Relaxed structures: I41/amd YPO4(100) on P63/mmc InSe(0001)

2 cells of YPO4(100) on 6 of InSe(0001), with [010] along [1-100]; the film is strained by +1.6% and +0.3% in the plane and −0.1% along its normal. The learned potential PET-MAD placed the film on the substrate, for up to three pairs of terminations. DFT then relaxed up to 6 Å on each side of the interface, with the rest of the substrate held and the rest of the film rigid, and the same atoms of each slab alone.

The interface (36 In, 96 O, 24 P, 36 Se and 24 Y atoms), relaxed in r2SCAN+rVV10:
216
Lattice="0 6.9726 0 -12.0769 0 0 0 0 57.6" pbc="T T F"
Se -12.07 2.33 6.722
Se -8.045 2.33 6.722
Se -4.019 2.33 6.722
Se -10.058 5.816 6.722
Se -6.032 5.816 6.722
Se -2.006 5.816 6.722
In -10.058 1.17 7.991
In -6.033 1.17 7.991
In -2.007 1.17 7.991
In -12.071 4.656 7.991
In -8.045 4.656 7.991
In -4.02 4.656 7.991
In -10.064 1.162 10.789
In -6.038 1.162 10.789
In -2.013 1.162 10.789
In -8.051 4.648 10.789
In -4.026 4.648 10.789
In 0 4.648 10.789
Se -8.051 2.324 12.057
Se -4.026 2.324 12.057
Se 0 2.324 12.057
Se -10.064 5.81 12.057
Se -6.038 5.81 12.057
Se -2.013 5.81 12.057
Se -10.064 1.162 15.186
Se -6.038 1.162 15.186
Se -2.013 1.162 15.186
Se -8.051 4.648 15.186
Se -4.026 4.648 15.186
Se 0 4.648 15.186
In -8.051 2.324 16.453
In -4.026 2.324 16.453
In 0 2.324 16.453
In -10.064 5.81 16.453
In -6.038 5.81 16.453
In -2.013 5.81 16.453
In -8.051 2.324 19.244
In -4.026 2.324 19.244
In 0 2.324 19.244
In -10.064 5.81 19.244
In -6.038 5.81 19.244
In -2.013 5.81 19.244
Se -10.064 1.162 20.512
Se -6.038 1.162 20.512
Se -2.013 1.162 20.512
Se -8.051 4.648 20.512
Se -4.026 4.648 20.512
Se 0 4.648 20.512
Se -8.051 2.324 23.641
Se -4.026 2.324 23.641
Se 0 2.324 23.641
Se -10.064 5.81 23.641
Se -6.038 5.81 23.641
Se -2.013 5.81 23.641
In -10.064 1.174 24.933
In -6.043 1.158 24.893
In -2.009 1.156 24.894
In -8.047 4.644 24.892
In -0.004 4.643 24.896
In -4.026 4.66 24.933
In -10.065 1.169 27.745
In -6.04 1.16 27.668
In -2.015 1.156 27.671
In -8.053 4.646 27.665
In 0 4.643 27.674
In -4.028 4.655 27.745
Se -4.028 2.308 28.906
Se -10.062 5.796 28.907
Se -8.017 2.336 28.981
Se -0.037 2.325 28.98
Se -6.077 5.821 28.978
Se -1.98 5.812 28.983
O -4.286 0.495 31.368
O -10.323 0.652 31.367
O -9.876 3.98 31.368
O -3.838 4.141 31.368
O -2.292 1.771 32.423
O -5.83 2.863 32.426
O -11.869 5.256 32.422
O -8.331 6.349 32.425
P -9.315 0.583 32.496
P -3.276 0.564 32.496
O -8.306 1.767 32.537
O -11.894 2.866 32.538
P -10.885 4.049 32.496
P -4.847 4.071 32.497
O -5.856 5.254 32.536
O -2.268 6.353 32.537
Y -6.235 0.563 32.577
Y -0.196 0.584 32.576
Y -7.927 4.048 32.576
Y -1.888 4.071 32.576
O -10.229 0.538 33.765
O -4.19 0.609 33.766
O -3.932 4.028 33.765
O -9.972 4.096 33.766
O -6.853 0.563 34.766
O -0.815 0.589 34.766
O -7.308 4.05 34.766
O -1.269 4.076 34.766
Y -10.841 0.576 35.973
P -7.833 0.573 35.966
Y -4.803 0.577 35.973
P -1.794 0.582 35.966
O -8.787 1.786 35.96
O -2.748 1.794 35.971
O -5.375 2.846 35.971
O -11.413 2.854 35.962
Y -9.359 4.063 35.973
P -6.329 4.058 35.966
Y -3.32 4.063 35.973
P -0.29 4.066 35.966
O -11.415 5.28 35.974
O -5.376 5.272 35.964
O -8.785 6.332 35.974
O -2.747 6.34 35.964
O -6.873 0.581 37.171
O -0.835 0.581 37.171
O -7.288 4.059 37.172
O -1.25 4.059 37.172
O -10.308 0.578 38.201
O -4.269 0.578 38.201
O -9.892 4.062 38.2
O -3.853 4.062 38.2
P -9.338 0.577 39.401
Y -6.324 0.577 39.4
P -3.299 0.577 39.401
Y -0.286 0.577 39.4
O -8.384 1.787 39.402
O -2.345 1.787 39.402
O -11.817 2.854 39.402
O -5.778 2.854 39.402
P -10.862 4.063 39.399
Y -7.837 4.063 39.4
P -4.823 4.063 39.399
Y -1.799 4.063 39.4
O -11.818 5.272 39.398
O -5.779 5.272 39.398
O -8.382 6.34 39.398
O -2.344 6.34 39.398
O -10.308 0.573 40.6
O -4.269 0.573 40.6
O -9.892 4.067 40.599
O -3.854 4.067 40.599
O -6.873 0.576 41.628
O -0.834 0.576 41.628
O -7.288 4.064 41.629
O -1.25 4.064 41.629
Y -10.856 0.577 42.828
P -7.843 0.577 42.827
Y -4.818 0.577 42.828
P -1.804 0.577 42.827
O -8.799 1.786 42.825
O -2.76 1.786 42.825
O -11.402 2.853 42.825
O -5.363 2.853 42.825
Y -9.343 4.063 42.827
P -6.319 4.063 42.828
Y -3.305 4.063 42.827
P -0.28 4.063 42.828
O -11.403 5.273 42.83
O -5.365 5.273 42.83
O -8.797 6.34 42.83
O -2.759 6.34 42.83
O -6.873 0.581 44.027
O -0.835 0.581 44.027
O -7.288 4.059 44.028
O -1.25 4.059 44.028
O -10.308 0.578 45.057
O -4.269 0.578 45.057
O -9.892 4.062 45.056
O -3.853 4.062 45.056
P -9.349 0.576 46.263
Y -6.343 0.578 46.263
P -3.311 0.576 46.263
Y -0.304 0.578 46.263
O -8.398 1.789 46.26
O -2.359 1.789 46.26
O -11.803 2.851 46.259
O -5.765 2.851 46.259
P -10.851 4.063 46.261
Y -7.819 4.064 46.264
P -4.813 4.063 46.261
Y -1.781 4.064 46.264
O -11.805 5.275 46.256
O -5.766 5.275 46.256
O -8.396 6.338 46.258
O -2.358 6.338 46.258
O -10.327 0.574 47.46
O -4.288 0.574 47.46
O -9.875 4.066 47.46
O -3.836 4.066 47.46
O -6.962 0.576 48.471
O -0.923 0.576 48.471
O -7.2 4.064 48.471
O -1.162 4.064 48.471
Y -10.959 0.577 49.64
Y -4.92 0.577 49.64
Y -9.244 4.064 49.638
Y -3.205 4.064 49.638
P -7.867 0.576 49.755
P -1.828 0.576 49.755
O -8.867 1.771 49.766
O -2.828 1.771 49.766
O -11.335 2.869 49.768
O -5.296 2.869 49.768
P -6.297 4.063 49.756
P -0.259 4.063 49.756
O -11.336 5.258 49.77
O -5.298 5.258 49.77
O -8.867 6.354 49.769
O -2.828 6.354 49.769
O -6.851 0.578 50.874
O -0.812 0.578 50.874
O -7.314 4.061 50.874
O -1.275 4.061 50.874

The strained slab of I41/amd YPO4(100) alone (96 O, 24 P and 24 Y atoms), relaxed in r2SCAN+rVV10:
144
Lattice="0 6.9726 0 -12.0769 0 0 0 0 33.6" pbc="T T F"
O -10.334 0.58 7.043
O -4.296 0.58 7.043
O -9.866 4.066 7.043
O -3.827 4.066 7.043
O -8.314 1.774 8.145
O -2.276 1.774 8.145
O -11.886 2.871 8.145
O -5.847 2.871 8.145
O -11.886 5.261 8.145
O -5.848 5.261 8.145
O -8.314 6.358 8.144
O -2.275 6.358 8.144
P -9.316 0.58 8.161
P -3.278 0.58 8.161
P -10.884 4.066 8.161
P -4.845 4.066 8.161
Y -6.225 0.58 8.272
Y -0.187 0.58 8.272
Y -7.936 4.066 8.271
Y -1.898 4.066 8.272
O -10.216 0.579 9.446
O -4.178 0.579 9.446
O -9.984 4.067 9.446
O -3.945 4.067 9.446
O -6.853 0.58 10.453
O -0.814 0.58 10.453
O -7.308 4.066 10.453
O -1.27 4.066 10.453
Y -10.838 0.58 11.655
P -7.832 0.581 11.653
Y -4.799 0.58 11.655
P -1.794 0.581 11.653
O -8.786 1.793 11.653
O -2.748 1.793 11.653
O -11.413 2.853 11.653
O -5.375 2.853 11.653
Y -9.361 4.066 11.655
P -6.329 4.065 11.653
Y -3.323 4.066 11.655
P -0.29 4.065 11.653
O -11.415 5.279 11.656
O -5.376 5.279 11.655
O -8.784 6.339 11.655
O -2.746 6.339 11.655
O -6.873 0.584 12.857
O -0.834 0.584 12.857
O -7.288 4.062 12.858
O -1.249 4.062 12.858
O -10.307 0.58 13.887
O -4.269 0.58 13.887
O -9.891 4.065 13.886
O -3.853 4.065 13.886
P -9.337 0.58 15.087
Y -6.324 0.58 15.086
P -3.299 0.58 15.087
Y -0.285 0.58 15.086
O -8.383 1.79 15.088
O -2.345 1.79 15.088
O -11.816 2.857 15.088
O -5.778 2.857 15.088
P -10.861 4.066 15.085
Y -7.837 4.066 15.087
P -4.823 4.066 15.085
Y -1.798 4.066 15.087
O -11.817 5.275 15.084
O -5.779 5.275 15.084
O -8.382 6.342 15.084
O -2.343 6.342 15.084
O -10.307 0.576 16.286
O -4.269 0.576 16.286
O -9.892 4.07 16.285
O -3.853 4.07 16.285
O -6.872 0.579 17.314
O -0.834 0.579 17.314
O -7.288 4.067 17.315
O -1.25 4.067 17.315
Y -10.856 0.58 18.515
P -7.842 0.58 18.513
Y -4.817 0.58 18.515
P -1.804 0.58 18.513
O -8.798 1.789 18.512
O -2.76 1.789 18.512
O -11.401 2.856 18.512
O -5.362 2.856 18.512
Y -9.343 4.066 18.514
P -6.318 4.066 18.515
Y -3.304 4.066 18.514
P -0.28 4.066 18.515
O -11.402 5.276 18.516
O -5.364 5.276 18.516
O -8.797 6.343 18.516
O -2.758 6.343 18.516
O -6.873 0.584 19.713
O -0.834 0.584 19.713
O -7.288 4.062 19.714
O -1.249 4.062 19.714
O -10.307 0.58 20.743
O -4.269 0.58 20.743
O -9.891 4.065 20.742
O -3.853 4.065 20.742
P -9.349 0.579 21.949
Y -6.342 0.581 21.949
P -3.31 0.579 21.949
Y -0.304 0.581 21.949
O -8.397 1.792 21.946
O -2.359 1.792 21.946
O -11.803 2.854 21.945
O -5.764 2.854 21.945
P -10.851 4.066 21.947
Y -7.818 4.067 21.95
P -4.812 4.066 21.947
Y -1.78 4.067 21.95
O -11.804 5.278 21.942
O -5.766 5.278 21.942
O -8.396 6.34 21.944
O -2.357 6.34 21.944
O -10.326 0.577 23.146
O -4.288 0.577 23.146
O -9.874 4.069 23.146
O -3.836 4.069 23.146
O -6.961 0.579 24.158
O -0.923 0.579 24.158
O -7.2 4.067 24.157
O -1.161 4.067 24.157
Y -10.958 0.58 25.326
Y -4.92 0.58 25.326
Y -9.243 4.066 25.324
Y -3.205 4.066 25.324
P -7.866 0.579 25.442
P -1.828 0.579 25.442
P -6.297 4.066 25.442
P -0.258 4.066 25.442
O -8.866 1.774 25.452
O -2.828 1.774 25.452
O -11.334 2.872 25.454
O -5.296 2.872 25.454
O -11.335 5.261 25.456
O -5.297 5.261 25.456
O -8.866 6.357 25.455
O -2.828 6.357 25.455
O -6.85 0.581 26.56
O -0.812 0.581 26.56
O -7.313 4.064 26.561
O -1.274 4.064 26.561
